Relaxed structures: P42/mnm MnO2(110) on Pm-3m CsCl(110)

4 cells of MnO2(110) on 3 of CsCl(110), with [001] along [1-10]; the film is strained by +1.1% and −0.9% in the plane and −0.1% along its normal. The learned potential PET-MAD placed the film on the substrate, for up to three pairs of terminations. DFT then relaxed up to 6 Å on each side of the interface, with the rest of the substrate held and the rest of the film rigid, and the same atoms of each slab alone.

The interface (21 Cl, 21 Cs, 56 Mn and 112 O atoms), relaxed in r2SCAN+rVV10:
210
Lattice="0 5.7877 0 -12.2774 0 0 0 0 56" pbc="T T F"
Cs -12.274 -0.001 7.287
Cs -8.181 -0.001 7.287
Cs -4.089 -0.001 7.287
Cl -10.231 2.89 7.308
Cl -6.138 2.89 7.308
Cl -2.046 2.89 7.308
Cl -10.234 0.001 10.154
Cl -6.141 0.001 10.154
Cl -2.049 0.001 10.154
Cs -12.27 2.9 10.175
Cs -8.177 2.9 10.175
Cs -4.085 2.9 10.175
Cs -8.185 0 13.086
Cs -4.093 0 13.086
Cs 0 0 13.086
Cl -10.231 2.894 13.086
Cl -6.139 2.894 13.086
Cl -2.046 2.894 13.086
Cl -10.231 0 15.98
Cl -6.139 0 15.98
Cl -2.046 0 15.98
Cs -8.185 2.894 15.98
Cs -4.093 2.894 15.98
Cs 0 2.894 15.98
Cs -8.185 0 18.874
Cs -4.093 0 18.874
Cs 0 0 18.874
Cl -10.231 2.894 18.874
Cl -6.139 2.894 18.874
Cl -2.046 2.894 18.874
Cs -4.108 2.886 21.704
Cl -6.165 5.78 21.781
Cl -2.05 5.78 21.787
Cs -12.27 2.888 21.883
Cs -8.228 2.887 21.88
Cl -10.246 5.783 21.892
Cl -6.069 2.879 24.573
Cl -2.173 2.88 24.573
Cs -4.125 5.775 24.635
Cl -10.268 2.886 25.014
Cs -8.143 5.773 24.976
Cs -0.116 5.774 24.979
O -7.213 1.395 27.627
O -1.068 1.395 27.627
O -7.214 4.312 27.627
O -1.067 4.311 27.627
O -11.445 2.852 28.703
O -9.113 2.852 28.704
Mn -7.21 2.853 28.741
O -5.304 2.853 28.69
O -2.977 2.853 28.69
Mn -1.071 2.853 28.74
O -11.44 5.747 28.671
O -9.118 5.747 28.671
O -5.3 5.746 28.674
O -2.981 5.746 28.675
Mn -7.209 5.747 28.763
Mn -1.072 5.746 28.763
Mn -10.279 1.411 28.925
Mn -4.14 1.409 28.935
Mn -10.279 4.294 28.922
Mn -4.14 4.296 28.935
O -7.206 1.41 30.038
O -1.075 1.409 30.038
O -7.206 4.296 30.038
O -1.075 4.296 30.038
O -10.28 1.403 30.718
O -4.141 1.404 30.726
O -10.28 4.302 30.717
O -4.141 4.3 30.726
Mn -7.21 1.407 31.876
Mn -1.072 1.406 31.875
O -12.144 2.852 31.914
Mn -10.28 2.853 31.949
O -8.415 2.853 31.914
O -6.005 2.853 31.918
O -2.277 2.852 31.918
Mn -7.21 4.299 31.876
Mn -1.072 4.298 31.876
O -12.145 5.746 31.912
Mn -10.28 5.746 31.95
O -8.415 5.747 31.912
O -6.006 5.747 31.915
O -2.276 5.746 31.915
Mn -4.141 2.852 31.954
Mn -4.141 5.746 31.954
O -10.28 1.405 33.122
O -4.141 1.405 33.122
O -10.28 4.299 33.122
O -4.141 4.299 33.122
O -7.209 1.405 33.795
O -1.071 1.405 33.795
O -7.209 4.299 33.795
O -1.071 4.299 33.795
Mn -10.279 1.404 35.005
Mn -4.14 1.404 35.005
O -11.475 2.84 35.005
O -5.336 2.84 35.005
O -9.083 2.865 35.003
Mn -7.21 2.852 35.005
O -2.945 2.865 35.003
Mn -1.071 2.852 35.005
Mn -10.279 4.298 35.005
Mn -4.14 4.298 35.005
O -11.475 5.734 35.005
Mn -7.21 5.746 35.005
O -5.336 5.734 35.005
Mn -1.071 5.746 35.005
O -9.083 5.759 35.003
O -2.945 5.759 35.003
O -7.211 1.405 36.215
O -1.072 1.405 36.215
O -7.211 4.299 36.215
O -1.072 4.299 36.215
O -10.279 1.405 36.888
O -4.14 1.405 36.888
O -10.279 4.299 36.888
O -4.14 4.299 36.888
Mn -7.21 1.404 38.098
Mn -1.071 1.404 38.098
O -8.406 2.84 38.099
O -2.267 2.84 38.099
O -12.152 2.865 38.096
Mn -10.279 2.852 38.098
O -6.014 2.865 38.096
Mn -4.14 2.852 38.098
Mn -7.21 4.298 38.098
Mn -1.071 4.298 38.098
Mn -10.279 5.746 38.098
O -8.406 5.734 38.099
Mn -4.14 5.746 38.098
O -2.267 5.734 38.099
O -12.152 5.759 38.096
O -6.014 5.759 38.096
O -10.28 1.405 39.308
O -4.141 1.405 39.308
O -10.28 4.299 39.308
O -4.141 4.299 39.308
O -7.209 1.405 39.981
O -1.071 1.405 39.981
O -7.209 4.299 39.981
O -1.071 4.299 39.981
Mn -10.279 1.404 41.191
Mn -4.14 1.404 41.191
O -11.475 2.84 41.192
O -5.336 2.84 41.192
O -9.083 2.865 41.189
Mn -7.21 2.852 41.192
O -2.945 2.865 41.189
Mn -1.071 2.852 41.192
Mn -10.279 4.298 41.191
Mn -4.14 4.298 41.191
O -11.475 5.734 41.192
Mn -7.21 5.746 41.192
O -5.336 5.734 41.192
Mn -1.071 5.746 41.192
O -9.083 5.759 41.189
O -2.945 5.759 41.189
O -7.211 1.405 42.401
O -1.072 1.405 42.401
O -7.211 4.299 42.401
O -1.072 4.299 42.401
O -10.279 1.405 43.074
O -4.14 1.405 43.074
O -10.279 4.299 43.074
O -4.14 4.299 43.074
Mn -10.28 2.852 44.23
Mn -4.141 2.852 44.23
Mn -10.28 5.745 44.23
Mn -4.141 5.745 44.23
Mn -7.21 1.404 44.347
Mn -1.072 1.404 44.347
O -12.139 2.852 44.288
O -8.42 2.852 44.29
O -6 2.852 44.288
O -2.281 2.852 44.29
Mn -7.21 4.298 44.347
Mn -1.072 4.298 44.347
O -12.139 5.746 44.288
O -8.42 5.746 44.29
O -6 5.746 44.288
O -2.281 5.746 44.29
O -10.282 1.405 45.469
O -4.143 1.405 45.469
O -10.282 4.299 45.469
O -4.143 4.299 45.469
O -7.209 1.404 46.213
O -1.07 1.404 46.213
O -7.209 4.298 46.213
O -1.07 4.298 46.213
Mn -10.279 1.405 47.259
Mn -4.14 1.405 47.259
Mn -10.279 4.298 47.259
Mn -4.14 4.298 47.259
O -11.418 2.853 47.557
O -9.139 2.853 47.555
Mn -7.209 2.853 47.587
O -5.28 2.853 47.557
O -3.001 2.853 47.555
Mn -1.071 2.853 47.587
O -11.418 5.747 47.557
O -9.139 5.747 47.555
Mn -7.209 5.747 47.587
O -5.28 5.747 47.557
O -3.001 5.747 47.555
Mn -1.071 5.747 47.587
O -7.21 1.406 48.655
O -1.071 1.406 48.655
O -7.21 4.3 48.655
O -1.071 4.3 48.655

The strained slab of P42/mnm MnO2(110) alone (56 Mn and 112 O atoms), relaxed in r2SCAN+rVV10:
168
Lattice="0 5.7877 0 -12.2774 0 0 0 0 34.56" pbc="T T F"
O -7.212 1.404 6.81
O -1.073 1.405 6.81
O -7.212 4.298 6.81
O -1.073 4.298 6.81
O -11.44 2.851 7.865
O -9.122 2.851 7.865
Mn -7.212 2.851 7.918
O -5.301 2.851 7.865
O -2.983 2.851 7.865
Mn -1.073 2.851 7.918
O -11.44 5.745 7.865
O -9.122 5.745 7.865
Mn -7.212 5.745 7.918
O -5.301 5.745 7.865
O -2.983 5.745 7.865
Mn -1.073 5.745 7.918
Mn -10.281 1.404 8.108
Mn -4.142 1.404 8.108
Mn -10.281 4.298 8.108
Mn -4.142 4.298 8.108
O -7.212 1.404 9.215
O -1.073 1.404 9.215
O -7.212 4.298 9.215
O -1.073 4.298 9.215
O -10.28 1.404 9.895
O -4.141 1.404 9.895
O -10.28 4.298 9.895
O -4.142 4.298 9.894
Mn -7.211 1.404 11.048
Mn -1.073 1.404 11.048
Mn -7.211 4.298 11.048
Mn -1.072 4.298 11.048
O -12.144 2.851 11.089
Mn -10.28 2.851 11.129
O -8.417 2.851 11.09
O -6.005 2.851 11.09
Mn -4.142 2.851 11.129
O -2.279 2.851 11.09
O -12.144 5.745 11.089
Mn -10.28 5.745 11.129
O -8.417 5.745 11.09
O -6.005 5.745 11.089
Mn -4.142 5.745 11.129
O -2.279 5.745 11.09
O -10.281 1.404 12.304
O -4.142 1.404 12.304
O -10.281 4.298 12.304
O -4.142 4.298 12.304
O -7.21 1.404 12.977
O -1.071 1.404 12.977
O -7.21 4.298 12.977
O -1.071 4.298 12.977
Mn -10.28 1.403 14.187
Mn -4.141 1.403 14.187
O -11.476 2.839 14.188
O -5.337 2.839 14.188
O -9.084 2.864 14.185
Mn -7.21 2.851 14.188
O -2.945 2.864 14.185
Mn -1.072 2.851 14.188
Mn -10.28 4.297 14.187
Mn -4.141 4.297 14.187
O -11.476 5.733 14.188
Mn -7.21 5.745 14.188
O -5.337 5.733 14.188
Mn -1.072 5.745 14.188
O -9.084 5.758 14.185
O -2.945 5.758 14.185
O -7.211 1.404 15.397
O -1.073 1.404 15.397
O -7.211 4.298 15.397
O -1.073 4.298 15.397
O -10.279 1.404 16.07
O -4.141 1.404 16.07
O -10.279 4.298 16.07
O -4.141 4.298 16.07
Mn -7.21 1.403 17.281
Mn -1.072 1.403 17.281
O -8.406 2.839 17.281
O -2.268 2.839 17.281
O -12.153 2.864 17.278
Mn -10.28 2.851 17.281
O -6.014 2.864 17.278
Mn -4.141 2.851 17.281
Mn -7.21 4.297 17.281
Mn -1.072 4.297 17.281
Mn -10.28 5.745 17.281
O -8.406 5.733 17.281
Mn -4.141 5.745 17.281
O -2.268 5.733 17.281
O -12.153 5.758 17.278
O -6.014 5.758 17.278
O -10.281 1.404 18.491
O -4.142 1.404 18.491
O -10.281 4.298 18.491
O -4.142 4.298 18.491
O -7.21 1.404 19.163
O -1.071 1.404 19.163
O -7.21 4.298 19.163
O -1.071 4.298 19.163
Mn -10.28 1.403 20.374
Mn -4.141 1.403 20.374
O -11.476 2.839 20.374
O -5.337 2.839 20.374
O -9.084 2.864 20.371
Mn -7.21 2.851 20.374
O -2.945 2.864 20.371
Mn -1.072 2.851 20.374
Mn -10.28 4.297 20.374
Mn -4.141 4.297 20.374
O -11.476 5.733 20.374
Mn -7.21 5.745 20.374
O -5.337 5.733 20.374
Mn -1.072 5.745 20.374
O -9.084 5.758 20.371
O -2.945 5.758 20.371
O -7.211 1.404 21.584
O -1.073 1.404 21.584
O -7.211 4.298 21.584
O -1.073 4.298 21.584
O -10.279 1.404 22.256
O -4.141 1.404 22.256
O -10.279 4.298 22.256
O -4.141 4.298 22.256
Mn -10.281 2.851 23.412
Mn -4.142 2.851 23.412
Mn -10.281 5.744 23.412
Mn -4.142 5.744 23.412
Mn -7.211 1.403 23.529
Mn -1.072 1.403 23.529
O -12.14 2.851 23.471
O -8.421 2.851 23.472
O -6.001 2.851 23.471
O -2.282 2.851 23.472
Mn -7.211 4.297 23.529
Mn -1.072 4.297 23.529
O -12.14 5.745 23.471
O -8.421 5.745 23.472
O -6.001 5.745 23.471
O -2.282 5.745 23.472
O -10.282 1.404 24.652
O -4.144 1.404 24.652
O -10.282 4.298 24.652
O -4.144 4.298 24.652
O -7.21 1.403 25.395
O -1.071 1.403 25.395
O -7.21 4.297 25.395
O -1.071 4.297 25.395
Mn -10.28 1.403 26.441
Mn -4.141 1.403 26.441
Mn -10.28 4.297 26.441
Mn -4.141 4.297 26.441
O -11.419 2.852 26.739
O -9.14 2.852 26.737
O -5.28 2.852 26.739
O -3.001 2.852 26.737
O -11.419 5.745 26.739
O -9.14 5.746 26.737
O -5.28 5.745 26.739
O -3.001 5.746 26.737
Mn -7.21 2.852 26.769
Mn -1.071 2.852 26.769
Mn -7.21 5.745 26.769
Mn -1.071 5.745 26.769
O -7.21 1.405 27.837
O -1.072 1.405 27.837
O -7.21 4.299 27.837
O -1.072 4.299 27.837
